Relaxed crystal structures

CuGaS2 (Pna21), relaxed in PBE:
{"group": "Pna2_1", "cell": {"a": 6.515, "b": 7.566, "c": 6.228}, "sites": [["Ga", "4a", 0.0789, 0.1258, 0], ["Cu", "4a", 0.0875, 0.6258, 0.0046], ["S", "4a", 0.0802, 0.1273, 0.3744], ["S", "4a", 0.0852, 0.6222, 0.3748]]}
